Relaxed structures: I4/mmm In(101) on F-43m ScNiSb(110)

11 cells of In(101) on 4 of ScNiSb(110), with [1-2-1] along [1-10]; the film is strained by +2.6% and −3.3% in the plane and +0.9% along its normal. The learned potential PET-MAD placed the film on the substrate, for up to three pairs of terminations. DFT then relaxed up to 6 Å on each side of the interface, with the rest of the substrate held and the rest of the film rigid, and the same atoms of each slab alone.

The interface (In55Ni44Sb44Sc44), relaxed in r2SCAN+rVV10:
187
Lattice="8.5783 0 0 0 12.1315 0 0 0 48" pbc="T T F"
Sb 0 3.015 6.558
Sb 4.29 3.015 6.558
Sb 0 9.081 6.558
Sb 4.29 9.081 6.558
Sc 0.001 6.031 6.761
Sc 4.29 6.031 6.761
Sc 0.001 12.096 6.761
Sc 4.29 12.096 6.761
Ni 2.144 4.454 6.86
Ni 6.434 4.454 6.86
Ni 2.144 10.52 6.86
Ni 6.434 10.52 6.86
Sb 2.144 0.01 8.84
Sb 6.433 0.01 8.84
Sc 2.147 3.027 8.81
Sc 6.436 3.027 8.81
Sb 2.144 6.076 8.84
Sb 6.433 6.076 8.84
Sc 2.147 9.093 8.81
Sc 6.436 9.093 8.81
Ni 0 1.508 8.855
Ni 4.289 1.508 8.855
Ni 0 7.574 8.855
Ni 4.289 7.574 8.855
Sc 0.002 0.001 10.975
Sc 4.291 0.001 10.975
Sb 4.288 3.034 10.973
Sb 8.577 3.034 10.973
Ni 2.144 4.547 10.976
Ni 6.433 4.547 10.976
Sc 0.002 6.067 10.975
Sc 4.291 6.067 10.975
Sb 4.288 9.1 10.973
Sb 8.577 9.1 10.973
Ni 2.144 10.612 10.976
Ni 6.433 10.612 10.976
Sb 2.145 0 13.101
Sb 6.434 0 13.101
Ni 0 1.516 13.101
Ni 4.289 1.516 13.101
Sc 2.145 3.033 13.101
Sc 6.434 3.033 13.101
Sb 2.145 6.066 13.101
Sb 6.434 6.066 13.101
Ni 0 7.582 13.101
Ni 4.289 7.582 13.101
Sc 2.145 9.099 13.101
Sc 6.434 9.099 13.101
Sc 0 0 15.246
Sc 4.289 0 15.246
Sb 0 3.033 15.246
Sb 4.289 3.033 15.246
Ni 2.145 4.549 15.246
Ni 6.434 4.549 15.246
Sc 0 6.066 15.246
Sc 4.289 6.066 15.246
Sb 0 9.099 15.246
Sb 4.289 9.099 15.246
Ni 2.145 10.615 15.246
Ni 6.434 10.615 15.246
Sb 2.145 0 17.39
Sb 6.434 0 17.39
Ni 0 1.516 17.39
Ni 4.289 1.516 17.39
Sc 2.145 3.033 17.39
Sc 6.434 3.033 17.39
Sb 2.145 6.066 17.39
Sb 6.434 6.066 17.39
Ni 0 7.582 17.39
Ni 4.289 7.582 17.39
Sc 2.145 9.099 17.39
Sc 6.434 9.099 17.39
Sc 0 0 19.535
Sc 4.289 0 19.535
Sb 0 3.033 19.535
Sb 4.289 3.033 19.535
Ni 2.145 4.549 19.535
Ni 6.434 4.549 19.535
Sc 0 6.066 19.535
Sc 4.289 6.066 19.535
Sb 0 9.099 19.535
Sb 4.289 9.099 19.535
Ni 2.145 10.615 19.535
Ni 6.434 10.615 19.535
Sb 2.145 0 21.68
Sb 6.434 0 21.68
Ni 0 1.516 21.68
Ni 4.289 1.516 21.68
Sc 2.145 3.033 21.68
Sc 6.434 3.033 21.68
Sb 2.145 6.066 21.68
Sb 6.434 6.066 21.68
Ni 0 7.582 21.68
Ni 4.289 7.582 21.68
Sc 2.145 9.099 21.68
Sc 6.434 9.099 21.68
Sb 0.003 3.029 23.819
Sb 4.284 3.028 23.817
Ni 2.145 4.549 23.822
Ni 6.432 4.552 23.824
Sc 4.292 6.057 23.824
Sc 8.575 6.057 23.827
Sb 0.01 9.097 23.809
Sb 4.277 9.095 23.811
Ni 2.144 10.616 23.834
Ni 6.431 10.616 23.798
Sc 0.005 12.123 23.822
Sc 4.279 12.124 23.824
Sb 6.426 0.013 25.938
Ni 8.577 1.491 25.939
Sc 6.42 3.041 25.948
Ni 0.012 7.568 25.939
Ni 4.278 7.563 25.947
Sc 6.434 9.087 25.894
Ni 4.28 1.495 25.951
Sc 2.15 3.025 25.966
Sb 2.154 6.051 25.971
Sb 6.426 6.069 26
Sc 2.142 9.095 25.978
Sb 2.14 12.122 26.015
Sb 8.538 3.046 28.017
Sb 4.329 9.132 28.029
Sb 8.531 9.143 28.038
Ni 6.425 10.623 27.969
Sc 8.507 0.016 28.148
Sb 4.326 3.037 28.067
Ni 2.146 4.521 28.13
Sc 0.016 6.096 28.081
Sc 4.277 6.098 28.143
Sc 4.333 0.004 28.158
Ni 6.428 4.58 28.154
Ni 2.137 10.62 28.199
In 2.067 0.08 30.403
In 2.119 6.164 30.368
In 2.075 3.159 30.532
In 2.191 9.214 30.504
In 6.395 11.081 30.455
In 7.817 4.742 30.672
In 7.96 7.817 30.703
In 7.917 1.662 30.8
In 4.938 4.784 30.844
In 5.001 7.96 30.78
In 4.745 1.523 30.882
In 0.014 11.131 32.733
In 5.374 10.117 33.147
In 3.074 0.108 33.331
In 1.547 5.772 33.3
In 3.903 3.384 33.366
In 6.344 1.249 33.544
In 0.833 2.381 33.471
In 7.054 4.685 33.542
In 4.642 6.79 33.565
In 7.752 8.1 33.625
In 2.338 9.078 33.559
In 5.116 0.058 36.136
In 8.236 1.161 36.136
In 2.777 2.264 36.136
In 5.896 3.367 36.136
In 0.437 4.47 36.136
In 3.557 5.573 36.136
In 6.676 6.676 36.136
In 1.217 7.778 36.136
In 4.337 8.881 36.136
In 7.456 9.984 36.136
In 1.997 11.087 36.136
In 1.505 0.838 38.783
In 4.625 1.941 38.783
In 7.744 3.044 38.783
In 2.285 4.146 38.783
In 5.405 5.249 38.783
In 8.524 6.352 38.783
In 3.065 7.455 38.783
In 6.184 8.558 38.783
In 0.725 9.661 38.783
In 3.845 10.764 38.783
In 6.964 11.867 38.783
In 3.377 0.49 41.491
In 6.496 1.593 41.491
In 1.037 2.696 41.491
In 4.157 3.798 41.491
In 7.276 4.901 41.491
In 1.817 6.004 41.491
In 4.936 7.107 41.491
In 8.056 8.21 41.491
In 2.597 9.313 41.491
In 5.716 10.416 41.491
In 0.257 11.518 41.491

The strained slab of I4/mmm In(101) alone (In55), relaxed in r2SCAN+rVV10:
55
Lattice="8.5783 0 0 0 12.1315 0 0 0 24" pbc="T T F"
In 1.173 0.402 6.678
In 4.284 1.51 6.675
In 7.406 2.607 6.681
In 1.944 3.712 6.675
In 5.064 4.817 6.683
In 8.187 5.915 6.684
In 2.723 7.025 6.683
In 5.853 8.119 6.682
In 0.387 9.237 6.686
In 3.515 10.324 6.679
In 6.624 11.438 6.677
In 3.119 0.148 9.338
In 6.231 1.255 9.341
In 0.777 2.357 9.339
In 3.892 3.458 9.339
In 7.014 4.56 9.342
In 1.559 5.665 9.342
In 4.679 6.77 9.342
In 7.802 7.872 9.343
In 2.341 8.978 9.343
In 5.463 10.077 9.34
In 8.576 11.188 9.342
In 8.131 1.05 12.005
In 2.672 2.152 12.005
In 5.791 3.255 12.005
In 0.333 4.358 12.005
In 3.452 5.461 12.005
In 6.571 6.564 12.005
In 1.112 7.667 12.005
In 4.232 8.77 12.005
In 7.351 9.872 12.005
In 1.892 10.975 12.005
In 5.011 12.078 12.005
In 1.401 0.726 14.652
In 4.52 1.829 14.652
In 7.639 2.932 14.652
In 2.18 4.035 14.652
In 5.3 5.138 14.652
In 8.419 6.241 14.652
In 2.96 7.343 14.652
In 6.08 8.446 14.652
In 0.621 9.549 14.652
In 3.74 10.652 14.652
In 6.859 11.755 14.652
In 3.272 0.378 17.361
In 6.391 1.481 17.361
In 0.932 2.584 17.361
In 4.052 3.687 17.361
In 7.171 4.79 17.361
In 1.712 5.893 17.361
In 4.832 6.995 17.361
In 7.951 8.098 17.361
In 2.492 9.201 17.361
In 5.612 10.304 17.361
In 0.153 11.407 17.361
